Relaxed surfaces of Zn2Ga3Cu3S8 (P-4)

Miller indices refer to the conventional cell with roughly a = 5.3 Å, c = 10.6 Å. A slab's termination, or an adsorbate's site, needn't be the most stable one. Unless it was free, the lattice is the bulk crystal's, which may come from another functional.

A (110) slab (9 Cu, 9 Ga, 24 S and 6 Zn atoms), relaxed in r2SCAN with the first 16 atoms held:
48
Lattice="7.5497 0 0 0 10.5687 0 0 0 23.5901" pbc="T T F"
S 1.893 3.979 10.847
S 5.654 9.204 10.845
Zn 0 0 10.85
Zn 3.775 0 10.85
S 5.657 3.979 10.853
Ga 0 5.284 10.85
Cu 3.775 5.284 10.85
S 1.895 9.204 10.855
S 3.78 1.365 12.73
S 7.545 1.365 12.745
Cu 1.887 2.673 12.737
Ga 5.662 2.67 12.737
S 0.003 6.59 12.743
S 3.772 6.59 12.732
Ga 1.887 7.899 12.737
Cu 5.662 7.896 12.737
S 5.688 3.936 6.776
S 1.895 9.139 6.768
S 1.918 3.929 7.089
S 5.661 9.149 7.067
Zn 0.105 10.189 7.503
Zn 3.672 10.206 7.527
Ga 3.912 4.865 7.609
Cu 7.487 4.907 7.571
Cu 5.628 2.861 8.792
Cu 1.873 8.079 8.794
S 7.483 1.38 8.949
Ga 5.676 7.882 8.949
S 3.78 1.4 8.984
Ga 1.838 2.639 8.956
S 0.041 6.627 8.985
S 3.741 6.645 8.99
S 1.794 4.042 14.604
S 5.676 4.033 14.585
Ga 3.735 5.262 14.622
S 1.887 9.238 14.592
S 5.682 9.221 14.62
Zn 3.795 0.024 14.697
Zn 7.545 0.039 14.707
Cu 7.487 5.503 14.817
Ga 1.898 2.309 16.032
Cu 5.644 2.319 16.018
Cu 1.85 7.521 16.027
Ga 5.782 7.459 16.018
S 3.803 6.505 16.526
S 0.005 1.343 16.619
S 3.763 1.306 16.633
S 0.037 6.568 16.828

A (102) slab (9 Cu, 9 Ga, 24 S and 6 Zn atoms), relaxed in r2SCAN with the first 16 atoms held:
48
Lattice="5.3384 0 0 0 15.0231 0 0 0 23.5862" pbc="T T F"
S 1.341 11.121 10.849
Ga 2.669 12.992 10.838
S 1.344 14.86 10.826
Zn 2.669 1.744 10.858
S 1.336 3.646 10.896
Cu 2.669 5.521 10.88
S 1.337 7.393 10.865
Cu 2.669 9.256 10.858
Ga 0 7.359 12.736
S 3.998 9.227 12.724
Cu 0 11.093 12.714
S 3.995 12.96 12.706
Zn 0 14.87 12.736
S 4.002 1.762 12.761
Ga 0 3.622 12.756
S 4.002 5.487 12.751
S 1.306 14.89 6.823
S 1.309 3.607 7.031
S 1.259 7.41 7.048
S 1.229 11.174 6.998
Ga 2.281 1.646 7.53
Zn 2.341 5.549 7.607
Cu 2.281 9.324 7.624
Cu 2.259 13.056 7.589
Cu 0.163 14.841 8.794
Zn 5.304 3.639 8.933
Ga 0.035 7.495 8.921
Ga 0.056 11.165 8.852
S 4.027 1.684 8.974
S 4.011 9.302 9.021
S 4.02 13.051 8.995
S 4.056 5.57 9.064
S 1.335 3.63 14.649
S 1.34 7.274 14.633
Ga 2.708 9.118 14.638
S 1.391 11.047 14.552
Zn 2.672 12.943 14.61
S 1.38 14.923 14.649
Cu 2.752 1.784 14.711
Cu 2.893 5.489 14.774
Ga 4.898 3.708 16.033
Cu 4.914 7.271 16.034
Zn 5.004 11.02 15.985
Ga 4.981 14.912 16.021
S 3.864 9.194 16.582
S 3.979 13.023 16.593
S 3.958 1.731 16.712
S 3.905 5.454 16.823

A (101) slab (9 Cu, 9 Ga, 24 S and 6 Zn atoms), relaxed in r2SCAN with the first 16 atoms held:
48
Lattice="5.3384 0 0 0 11.8405 0 0 0 27.8619" pbc="T T F"
S 3.998 1.671 11.835
S 1.336 7.639 11.872
Zn 2.669 5.823 12.439
Ga 0 11.743 12.439
S 1.344 4.004 13.014
S 4.002 9.973 13.047
Ga 2.669 2.236 13.618
Ga 0 8.206 13.643
S 1.341 0.466 14.221
S 4.002 6.444 14.238
Zn 0 4.62 14.822
Cu 2.669 10.54 14.822
S 3.995 2.799 15.399
S 1.337 8.775 15.419
Cu 0 1.031 15.999
Cu 2.669 7.005 16.027
S 3.965 4.048 7.11
S 1.333 10.117 7.053
Zn 2.346 8.464 8.084
S 3.961 0.486 8.207
Ga 4.948 2.457 8.23
S 1.315 6.436 8.173
Ga 0.065 10.636 8.75
Ga 2.649 4.734 8.776
S 1.397 2.885 9.527
S 4.069 8.87 9.524
Cu 2.701 1.06 10.005
Zn 0.003 6.984 9.979
S 3.969 5.215 10.65
S 1.322 11.193 10.681
Cu 5.313 3.455 11.211
Cu 2.659 9.42 11.23
S 3.989 11.112 16.624
S 1.336 5.244 16.653
Zn 2.674 3.456 17.152
Ga 5.32 9.319 17.151
S 1.382 1.577 17.785
S 4.031 7.531 17.824
Ga 2.693 11.628 18.434
Ga 0.121 5.832 18.496
S 4.091 3.995 18.979
S 1.402 9.792 18.981
Zn 5.038 1.926 19.238
Cu 2.398 7.723 19.284
Cu 2.611 5.115 20.015
Cu 5.233 10.903 19.986
S 3.72 0.489 20.386
S 1.034 6.437 20.474

A (111) slab (9 Cu, 9 Ga, 24 S and 6 Zn atoms), relaxed in r2SCAN with the first 20 atoms held:
48
Lattice="7.5497 0 0 3.7749 11.2226 0 0 0 24.3902" pbc="T T F"
Cu 5.662 10.565 10.21
Ga 9.437 10.563 10.21
S 5.654 6.13 10.625
S 9.445 6.126 10.635
Zn 3.775 7.414 11.089
Zn 7.55 7.414 11.089
S 3.772 3.034 11.523
S 7.553 3.03 11.534
Ga 1.887 4.264 11.968
Cu 5.662 4.262 11.967
S 5.657 11.159 12.43
S 9.443 11.161 12.424
Ga 3.775 1.167 12.866
Cu 7.55 1.167 12.866
S 3.78 8.067 13.318
S 7.545 8.061 13.333
Ga 5.662 9.293 13.764
Cu 9.437 9.296 13.765
S 1.88 4.86 14.18
S 5.67 4.857 14.19
S 9.463 7.249 6.88
S 5.671 7.218 7.087
Zn 3.717 8.08 7.848
Zn 7.64 8.051 7.836
S 7.549 4.193 7.949
S 3.74 4.172 7.968
Cu 1.921 5.438 8.285
Ga 5.625 5.321 8.406
S 1.855 1.113 8.799
S 5.651 1.16 8.867
Cu 3.682 2.326 9.232
Ga 7.594 2.345 9.272
S 3.784 9.337 9.781
S 7.556 9.324 9.753
Zn 3.773 6.152 14.717
Zn 7.547 6.162 14.721
Cu 1.877 2.803 14.983
Ga 5.806 2.799 14.965
S 3.825 1.708 15.137
S 7.608 1.607 15.203
Cu 7.683 10.798 15.86
S 5.702 9.863 15.966
S 9.63 9.858 16.051
Cu 5.677 7.764 16.723
Ga 9.467 7.774 16.76
S 3.789 6.602 16.986
S 7.588 6.632 16.987
Ga 3.931 11.163 17.306

A (110) slab (18 Cu, 18 Ga, 48 S and 12 Zn atoms), relaxed in r2SCAN:
96
Lattice="7.5497 0 0 0 21.1375 0 0 0 25.4802" pbc="T T F"
S 3.66 6.665 6.697
S 0.019 1.351 6.938
S 3.803 1.38 6.953
S 7.488 6.552 7.05
Ga 1.899 2.27 7.549
Cu 1.86 7.58 7.541
Cu 5.698 2.36 7.56
Ga 5.492 7.388 7.586
Cu 3.868 5.556 8.693
S 1.904 14.566 8.687
S 5.682 19.628 8.735
Zn 3.908 20.988 8.741
S 5.608 9.373 8.765
Zn 7.459 20.988 8.764
S 2.007 4.103 8.92
S 1.913 19.777 8.918
S 5.651 4.089 8.98
Ga 0.057 5.264 8.953
S 1.839 9.268 8.997
S 5.688 14.58 9.022
Zn 3.74 10.379 9.507
Ga 0.144 15.538 9.523
Cu 3.692 15.555 9.502
Zn 7.482 10.363 9.564
S 0.012 1.426 10.716
S 3.8 1.374 10.713
Cu 1.847 13.551 10.724
Cu 5.657 18.644 10.731
Cu 1.928 2.698 10.755
Ga 5.659 2.672 10.823
S 3.773 6.689 10.773
S 7.516 6.666 10.824
Cu 5.66 8.057 10.788
Ga 1.921 18.579 10.785
S 3.692 12.063 10.949
Ga 5.597 13.352 10.911
S 0.001 17.283 10.921
S 3.809 17.259 10.938
Ga 1.862 7.921 10.958
S 7.534 12.079 10.982
Zn 0.029 0.109 12.572
Zn 3.795 0.078 12.592
S 1.91 4.042 12.647
S 5.68 4.035 12.695
Cu 0.019 5.352 12.721
Ga 3.809 5.362 12.689
S 5.655 9.299 12.73
S 5.701 19.851 12.705
S 1.849 9.282 12.775
S 1.869 14.604 12.785
S 5.64 14.61 12.833
Ga 3.741 15.931 12.791
Cu 7.53 15.921 12.759
S 1.894 19.867 12.751
Zn 3.755 10.646 12.888
Zn 7.521 10.677 12.908
S 0.016 1.511 14.498
S 3.858 1.494 14.531
S 3.741 6.69 14.542
Ga 5.688 18.49 14.522
Ga 1.953 2.783 14.569
S 7.549 6.714 14.559
Ga 5.629 8.01 14.695
Cu 1.893 8.076 14.749
Ga 1.891 13.241 14.657
Cu 5.622 13.266 14.725
S 0.034 17.234 14.657
S 3.776 17.258 14.707
Cu 1.89 18.626 14.693
Cu 5.703 2.983 14.756
S 3.749 11.943 14.767
S 7.538 11.995 14.764
Zn 0.067 20.931 15.916
Cu 3.858 4.986 15.978
Ga 7.406 4.969 15.957
Zn 3.81 20.948 15.973
S 1.861 4.011 16.458
S 1.898 14.658 16.5
Ga 7.493 15.833 16.527
S 5.711 19.837 16.483
S 5.636 9.208 16.563
S 5.543 14.671 16.56
S 1.867 9.059 16.745
Zn 0.09 10.419 16.716
Zn 3.642 10.419 16.739
S 1.942 19.942 16.715
S 5.646 3.998 16.793
Cu 3.682 16.125 16.787
Ga 5.651 12.839 17.932
Cu 1.852 12.928 17.92
Ga 2.058 17.957 17.894
Cu 5.689 18.149 17.939
S 0.062 17.121 18.43
S 3.747 11.949 18.527
S 7.531 11.919 18.542
S 3.89 17.234 18.783
